Relaxed surfaces of AsLa7Ti8Sb8O48 (P3)

Miller indices refer to the conventional cell with roughly a = 10.4 Å, c = 10.3 Å. A slab's termination, or an adsorbate's site, needn't be the most stable one. Unless it was free, the lattice is the bulk crystal's, which may come from another functional.

A (01-11) slab (2 As, 14 La, 96 O, 16 Sb and 16 Ti atoms), relaxed in r2SCAN with the first 56 atoms held:
144
Lattice="10.4485 0 0 -5.2243 13.7529 0 0 0 28.2413" pbc="T T F"
Sb 0 1.832 11.826
Sb 2.648 8.801 11.82
Sb 5.243 1.871 11.869
Sb -2.573 8.716 11.917
O 3.579 7.076 12.033
O 1.033 0.173 12.093
O 6.2 0.189 12.228
O -1.574 7.05 12.187
La 7.814 4.846 12.298
La 2.726 4.741 12.418
La 5.179 11.792 12.427
La 0 11.76 12.489
O 1.624 2.597 12.674
O 6.905 2.602 12.676
O 4.318 9.439 12.668
O -0.989 9.452 12.851
Ti 5.224 7.75 12.991
Ti 7.836 0.942 13.116
Ti 2.655 0.99 13.061
Ti -0.001 7.789 13.082
O 5.807 5.864 13.42
O 0.699 5.953 13.367
O 3.26 12.796 13.415
O -1.901 12.887 13.435
O 4.158 1.982 13.509
O 1.656 8.665 13.51
O 9.519 1.805 13.58
O 6.85 8.618 13.607
O -4.242 11.677 14.634
O -1.692 4.821 14.663
O 3.525 4.827 14.731
O 0.925 11.775 14.708
O 1.887 0.715 14.836
O 4.504 7.586 14.789
O 7.357 0.767 14.9
O -0.618 7.558 14.855
Sb 0 5.685 15.192
Sb 5.149 5.78 15.277
Sb 2.597 12.644 15.28
Sb -2.615 12.665 15.256
O 3.567 10.908 15.514
O -1.643 10.953 15.524
O 0.993 4.024 15.574
O 6.009 3.986 15.821
La -0.092 1.739 15.854
La 2.576 8.722 15.94
La -2.531 8.774 15.881
O 1.597 6.443 16.131
O 6.825 6.423 16.075
O 4.265 13.272 16.14
As 5.224 2.355 16.288
Ti 5.224 11.568 16.327
O -1.066 13.304 16.291
Ti 2.576 4.855 16.44
Ti 7.874 4.854 16.441
Ti -0.042 11.767 16.468
O 3.009 6.588 7.737
O 6.3 3.762 7.887
O 1.052 4.111 7.934
O 3.586 10.678 7.937
O 4.53 13.449 7.91
O 6.984 6.541 8.018
O -1.576 10.76 7.966
O -0.825 13.563 7.997
O 8.855 3.218 8.541
Sb 5.103 11.767 8.534
O 3.561 3.168 8.586
Sb 7.753 4.902 8.564
Sb 2.67 4.957 8.594
O 6.167 10.083 8.615
Sb -0.199 11.923 8.658
La 5.058 7.529 8.894
La 8.106 0.98 9.082
O 0.751 10.014 9.076
O 1.619 12.409 9.053
La 2.677 0.917 9.177
O -3.616 12.425 9.228
Ti 5.261 3.641 9.424
O -1.054 5.534 9.389
Ti 0.013 3.952 9.503
O 4.382 5.379 9.544
As 0.01 8.36 9.492
Ti -2.691 10.71 9.484
Ti 2.599 10.681 9.512
O 0.587 2.022 9.911
O 3.243 8.921 9.947
O 5.913 1.888 9.971
O -1.616 8.968 10.085
O 6.83 4.629 10.236
O 4.144 11.73 10.217
O 1.645 4.895 10.266
O -1.159 11.828 10.319
O 0.818 8.077 11.118
O 3.601 0.885 11.28
O 8.816 0.851 11.282
O 4.548 3.591 11.338
O 6.281 7.722 11.266
O -3.304 10.439 11.324
O -0.696 3.635 11.386
O 2.019 10.628 11.447
O 8.531 3.077 16.848
O 5.958 9.819 16.844
O -0.968 5.768 16.937
O 0.668 9.869 16.869
O -3.656 12.602 16.935
O 3.648 3.053 16.977
O 4.173 5.864 16.996
O 1.674 12.57 17.036
O 6.127 2.107 17.867
O 1.206 1.839 17.975
O 3.723 8.696 18.029
O -1.502 8.614 18.055
O 4.651 11.495 18.204
O 2.028 4.607 18.251
O 7.295 4.784 18.293
O -0.682 11.511 18.287
Sb 7.973 2.966 18.75
Sb 5.357 9.726 18.774
Sb 0.103 9.754 18.779
O 8.847 1.197 18.888
Sb 2.745 2.861 18.871
O 1.062 8.017 19.064
O 6.255 7.989 19.122
La -2.757 12.683 19.077
O 3.651 1.126 19.198
La 5.087 5.825 19.216
La -0.145 5.874 19.178
La 2.718 12.613 19.179
O -0.829 3.584 19.54
O -3.448 10.423 19.534
Ti 0.215 1.679 19.584
Ti 5.456 1.676 19.641
O 1.745 10.447 19.556
O 4.335 3.578 19.699
Ti -2.367 8.541 19.711
Ti 2.848 8.591 19.69
O 6.119 0.118 20.013
O 0.599 0.032 20.064
O 3.383 6.991 20.224
O 6.827 2.808 20.281
O -1.848 6.935 20.253
O 4.195 9.747 20.336
O 1.549 2.733 20.386
O -1.005 9.642 20.373

A (01-11) slab (2 As, 14 La, 96 O, 16 Sb and 16 Ti atoms), relaxed in r2SCAN with the first 59 atoms held:
144
Lattice="10.4485 0 0 -5.2243 13.7529 0 0 0 28.355" pbc="T T F"
O 4.606 5.713 11.547
O 1.887 12.623 11.528
O -3.091 12.674 11.592
Sb 5.224 3.839 11.884
Sb 2.609 10.819 11.948
Sb -0.075 3.935 11.969
Sb -2.628 10.798 11.972
O -1.657 9.062 12.206
O 3.581 9.108 12.216
O 6.218 2.179 12.266
O 0.785 2.14 12.513
La -0.092 13.646 12.546
La 2.694 6.928 12.573
La 7.8 6.876 12.632
O 1.601 4.577 12.767
O 6.821 4.597 12.823
O -0.959 11.426 12.832
As 0 0.509 12.98
Ti 0 9.722 13.019
O 4.158 11.458 12.983
Ti 2.649 3.008 13.133
Ti 7.8 3.009 13.132
Ti 5.182 9.921 13.16
O 3.274 1.188 13.476
O 0.675 7.943 13.488
O 5.827 7.991 13.465
O 8.822 1.181 13.611
O 4.246 3.893 13.629
O 1.572 10.727 13.632
O -1.057 3.983 13.689
O -3.569 10.707 13.721
O 0.841 0.287 14.634
O 3.588 6.813 14.813
O -1.617 6.869 14.777
O 1.063 13.693 14.78
O 7.191 2.69 14.928
O -0.613 9.635 14.882
O 2.045 2.857 14.979
O 4.529 9.61 14.968
Sb 2.648 1.002 15.326
Sb 5.224 7.785 15.332
Sb 7.875 0.917 15.424
Sb 0.019 7.824 15.375
O -1.645 13.029 15.54
O 6.258 6.126 15.599
O 0.976 6.142 15.734
O 3.65 13.004 15.693
La 2.59 10.8 15.805
La 5.179 3.993 15.933
La -2.498 10.695 15.925
La 0 3.961 15.996
O 4.318 1.639 16.174
O 1.681 8.556 16.183
O 6.848 8.551 16.18
O 9.46 1.652 16.357
Ti 0 13.703 16.497
Ti -2.57 6.944 16.567
Ti 2.612 6.896 16.622
Ti 5.223 13.743 16.588
O -0.577 1.774 7.948
O 4.387 1.753 7.992
O 1.074 5.828 8.082
O 6.245 5.95 8.06
O -3.293 8.691 8.142
O -1.597 12.704 8.105
O 3.693 12.74 8.078
O 1.855 8.646 8.163
Sb 5.091 0.103 8.628
O -1.684 5.246 8.742
Sb 7.754 6.992 8.727
Sb 10.368 0.126 8.756
O 3.571 5.275 8.795
Sb 2.511 6.98 8.774
O 0.954 12.168 8.774
O -4.297 12.173 8.929
O 6.833 0.81 9.135
La 2.741 2.925 9.093
La 0.065 9.864 9.142
La 8.156 2.782 9.192
La 5.366 9.836 9.226
O -0.916 7.6 9.271
O 1.667 0.787 9.361
O 4.255 7.637 9.37
Ti -0.031 5.784 9.575
Ti 5.236 5.828 9.615
Ti 2.615 12.797 9.608
Ti -2.621 12.771 9.74
O 5.867 4.009 10.029
O 0.548 3.932 10.087
O -1.987 10.91 10.091
O 3.31 11.015 10.109
O 9.193 0.32 10.276
O 4.222 0.092 10.354
O 1.547 6.786 10.433
O 6.808 6.877 10.406
O 3.516 2.96 11.343
O 0.971 9.83 11.309
O 8.749 2.964 11.427
O 6.145 9.926 11.391
O -0.755 5.696 11.454
O -4.486 11.944 16.932
O 0.624 11.897 16.938
O 1.653 0.909 17.009
O 3.317 5.015 16.967
O -1.834 5.182 16.97
O 6.866 0.846 17.117
O 4.292 7.791 17.075
O -0.984 8.052 17.136
O 6.296 3.914 18.041
O 3.662 10.742 18.044
O 1.079 3.856 18.114
O -1.685 10.969 18.081
O 7.155 6.724 18.318
O -0.689 13.615 18.325
O 2.216 6.732 18.41
O 4.675 13.579 18.384
Sb 5.298 11.707 18.811
Sb 0.003 11.848 18.839
Sb 2.71 4.848 18.877
Sb 7.923 4.936 18.862
O 8.802 3.145 18.992
O 0.756 9.938 18.992
O 3.63 3.089 19.139
As -0.196 8.339 19.095
O 6.221 9.984 19.209
La 7.842 1.023 19.313
La 2.302 1.053 19.314
La 4.938 7.728 19.308
Ti 5.461 3.668 19.704
O 4.348 5.487 19.707
Ti 2.791 10.612 19.705
Ti -2.455 10.682 19.697
O 1.662 12.341 19.657
O -3.532 12.405 19.664
Ti 0.147 3.792 19.777
O -0.91 5.453 19.756
O -1.646 8.933 19.809
O 6.046 2.072 20.218
O 0.523 2.067 20.25
O 3.258 9.027 20.259
O 6.767 4.805 20.419
O 4.143 11.683 20.383
O 1.616 4.696 20.463
O -1.097 11.665 20.463

A (10-11) slab (2 As, 14 La, 96 O, 16 Sb and 16 Ti atoms), relaxed in r2SCAN with the first 57 atoms held:
144
Lattice="10.4485 0 0 5.2243 13.7529 0 0 0 28.1378" pbc="T T F"
O 8.403 10.604 11.489
Ti 10.449 1.784 11.742
Ti 5.267 1.951 11.92
Ti 7.799 8.796 11.887
Ti 13.097 8.795 11.888
O 9.466 0.122 12.077
O 6.916 7.029 12.093
O 12.148 7.098 12.09
O 4.299 0.208 12.164
La 2.498 4.794 12.315
La 7.858 4.689 12.435
La 10.449 11.76 12.447
La 5.269 11.702 12.487
O 3.569 2.612 12.623
O 8.877 2.526 12.655
O 6.203 9.406 12.698
O 11.505 9.478 12.779
Sb 2.628 0.892 12.948
Sb 5.224 7.669 12.878
Sb 7.839 0.87 12.972
Sb 10.523 7.767 12.961
O 9.866 5.937 13.294
O 7.188 12.816 13.349
O 4.526 5.897 13.388
O 12.35 12.849 13.436
O 0.959 1.828 13.455
O 6.291 1.982 13.467
O 8.847 8.644 13.491
O 3.628 8.702 13.504
O 6.798 4.875 14.634
O 14.639 11.658 14.646
O 9.473 11.794 14.644
O 12.094 4.726 14.68
O 8.561 0.696 14.816
O 11.168 7.525 14.816
O 5.842 7.587 14.78
O 3.091 0.767 14.858
Ti 10.449 5.765 15.22
Ti 5.225 5.861 15.247
Ti 13.018 12.727 15.326
Ti 7.837 12.775 15.271
O 9.386 4.062 15.44
O 6.861 10.971 15.432
O 12.065 10.943 15.493
La 10.54 1.843 15.694
O 4.383 3.965 15.803
La 7.755 8.767 15.846
La 13.097 8.818 15.788
O 8.823 6.493 15.998
O 3.568 6.402 16.057
O 6.153 13.351 16.064
As 5.224 2.355 16.245
O 11.515 13.304 16.249
Sb 7.798 4.831 16.321
Sb 5.224 11.616 16.326
Sb 2.576 4.746 16.419
Sb 10.43 11.664 16.359
O 7.51 6.632 7.825
O 9.339 4.226 7.915
O 11.923 10.863 7.889
O 3.978 3.608 8.018
O 6.771 10.623 7.98
O 3.518 6.439 8.144
O 6.085 13.416 8.111
O 11.073 13.591 8.082
O 6.885 3.208 8.619
Ti 7.797 5.096 8.576
Ti 5.424 11.877 8.597
Ti 10.637 12.003 8.641
O 1.495 3.107 8.662
Ti 2.724 4.971 8.669
La 5.441 7.652 8.728
O 4.244 9.95 8.669
La 2.593 1.106 8.91
La 7.644 0.95 9.085
O 9.66 9.905 9.092
O 14.067 12.455 9.097
O 8.805 12.343 9.159
O 11.543 5.517 9.446
Sb 13.111 10.737 9.413
Sb 5.218 3.732 9.506
Sb 10.384 3.931 9.516
O 6.047 5.486 9.488
As 10.468 8.334 9.466
Sb 7.851 10.674 9.573
O 4.699 1.892 10.025
O 9.689 2.059 9.981
O 7.222 8.859 10.079
O 12.076 9.012 10.052
O 3.59 4.625 10.333
O 8.788 4.949 10.293
O 6.21 11.658 10.296
O 11.56 11.851 10.268
O 1.671 0.9 11.202
O 4.221 7.792 11.215
O 9.666 8.042 11.153
O 6.865 0.858 11.28
O 13.729 10.504 11.326
O 5.953 3.63 11.403
O 11.046 3.616 11.423
O 6.795 3.12 16.929
O 4.569 9.833 16.899
O 9.709 9.882 16.895
O 1.894 3.001 16.987
O 11.378 5.71 16.985
O 6.235 5.889 16.974
O 8.783 12.597 17.028
O 14.07 12.569 17.025
O 9.351 1.943 17.945
O 4.354 2.127 17.881
O 6.764 8.679 18.047
O 11.989 8.672 17.993
O 8.425 4.67 18.218
O 5.914 11.517 18.245
O 11.056 11.509 18.296
O 3.157 4.749 18.365
Ti 5.224 9.822 18.806
Ti 10.43 9.771 18.766
Ti 2.538 3.002 18.855
Ti 7.857 2.97 18.865
O 1.673 1.123 19.036
O 6.931 1.163 19.088
La 5.415 5.875 19.128
La 10.645 5.873 19.148
O 9.465 7.948 19.08
O 4.264 7.973 19.105
La 7.951 12.637 19.14
La 13.103 12.687 19.071
Sb 10.345 1.716 19.586
Sb 5.18 1.791 19.628
O 8.781 10.318 19.649
O 13.991 10.356 19.581
O 6.192 3.511 19.713
O 11.354 3.472 19.671
Sb 7.738 8.617 19.71
Sb 12.963 8.628 19.663
O 4.532 0.086 20.099
O 9.715 0.046 20.18
O 3.659 2.78 20.312
O 8.897 2.838 20.348
O 7.113 6.941 20.337
O 12.335 6.956 20.307
O 11.486 9.709 20.321
O 6.265 9.731 20.355

A (11-20) slab (2 As, 14 La, 96 O, 16 Sb and 16 Ti atoms), relaxed in r2SCAN with the first 55 atoms held:
144
Lattice="10.3568 0 0 0 18.0974 0 0 0 25.5797" pbc="T T F"
O 1.514 0.072 10.833
O 6.73 9.078 10.784
O 6.648 18.082 10.847
La 5.242 4.529 11.413
La 10.284 13.533 11.381
Ti 2.659 1.529 11.458
Ti 7.882 1.459 11.495
La 10.284 4.643 11.517
Sb 2.591 7.477 11.456
Sb 7.761 7.56 11.498
Ti 2.659 10.579 11.532
Ti 7.882 10.581 11.452
La 5.242 13.5 11.532
Sb 7.761 16.577 11.51
Sb 2.591 16.655 11.459
O 8.924 0 11.974
O 3.759 0.039 12.062
O 3.6 9.017 12.14
O 8.843 9.063 12.22
O 8.843 2.882 12.426
O 3.6 2.837 12.506
O 3.629 6.14 12.481
O 8.8 6.232 12.535
O 3.652 11.857 12.511
O 8.838 11.93 12.483
O 8.843 15.2 12.452
O 3.6 15.292 12.451
O 1.432 7.319 13.044
O 6.73 1.632 13.132
O 6.608 7.379 13.125
O 1.464 10.685 13.114
O 6.629 10.772 13.074
O 6.73 16.437 13.182
O 1.597 1.424 13.322
O 1.597 16.705 13.266
O 6.608 4.508 13.433
O 1.464 13.615 13.409
O 1.432 4.469 13.525
O 6.629 13.606 13.504
As 0.676 0 14.107
La 5.259 0 14.107
Sb 7.761 3.009 14.089
Ti 2.569 6.032 14.107
Ti 7.64 6.032 14.107
Sb 2.462 12.065 14.107
Sb 7.703 12.065 14.107
Ti 2.659 15.038 14.108
Ti 7.882 15.106 14.149
Sb 2.591 3.015 14.182
La 10.284 8.97 14.199
La 5.242 9.117 14.152
O 8.8 4.571 14.72
O 3.652 13.552 14.725
O 3.629 4.571 14.827
O 8.838 13.539 14.802
O 6.764 1.666 7.93
O 1.442 1.699 8.044
O 6.664 7.385 8.043
O 2.064 10.492 8.041
O 6.765 10.74 7.975
O 1.342 16.361 8.03
O 6.568 16.469 8.018
O 1.494 4.69 8.119
O 1.871 7.74 8.06
O 1.549 13.517 8.205
O 6.575 13.634 8.212
O 6.554 4.579 8.34
As 1.012 9.135 8.73
Sb 7.575 3.041 8.946
Ti 2.398 6.113 8.881
Ti 7.485 6.118 8.94
La 5.42 9.085 8.883
Sb 7.605 12.134 8.931
Ti 2.229 15.173 8.914
Ti 7.364 15.177 8.89
La 5.357 0.089 8.963
Sb 2.3 3.093 8.957
Sb 2.602 12.119 9.032
La 0.022 18.081 9.042
O 8.821 13.616 9.343
O 8.854 4.436 9.402
O 3.591 4.505 9.4
O 3.711 13.627 9.518
O 8.825 1.699 9.805
O 3.608 1.791 9.85
O 8.762 16.349 9.792
O 3.559 16.427 9.756
O 8.823 7.11 9.932
O 3.755 7.178 9.884
O 8.863 10.946 9.94
O 3.823 10.869 9.995
O 1.435 6.197 10.451
O 1.634 9.036 10.506
O 6.58 2.746 10.595
O 6.547 6.239 10.606
O 1.482 11.849 10.584
O 6.612 11.902 10.593
O 1.369 15.321 10.624
O 6.55 15.265 10.599
O 1.413 2.894 10.688
O 3.692 7.404 14.917
O 9.038 1.835 15.043
O 8.851 7.308 15.044
O 8.882 10.712 15.011
O 3.693 10.755 14.994
O 3.837 16.334 15.013
O 9.046 16.258 15.038
O 3.847 1.762 15.129
O 1.656 18.053 15.633
O 1.478 6.322 15.705
O 6.6 6.281 15.736
O 1.543 15.282 15.748
O 6.732 2.843 15.784
O 6.675 11.824 15.792
O 1.495 11.901 15.802
O 6.738 15.336 15.777
O 1.608 2.865 15.914
O 6.761 0.002 16.124
O 1.493 9.048 16.214
O 6.643 9.023 16.207
La 10.12 4.593 16.613
Sb 2.752 7.616 16.622
La 5.1 13.663 16.603
Sb 2.74 16.586 16.607
Sb 8.012 16.673 16.633
Ti 8.193 1.63 16.65
La 5.094 4.559 16.659
Sb 7.852 7.579 16.693
Ti 8.07 10.645 16.712
Ti 2.922 10.681 16.706
La 10.145 13.675 16.702
Ti 2.919 1.708 16.775
O 3.758 9.134 17.335
O 8.965 0.086 17.391
O 8.877 9.094 17.378
O 3.612 6.206 17.546
O 3.76 11.964 17.533
O 3.209 0.041 17.628
O 8.936 2.925 17.597
O 8.866 11.932 17.577
O 3.654 15.259 17.59
O 3.833 2.837 17.686
O 8.614 6.16 17.668
O 8.781 15.284 17.683
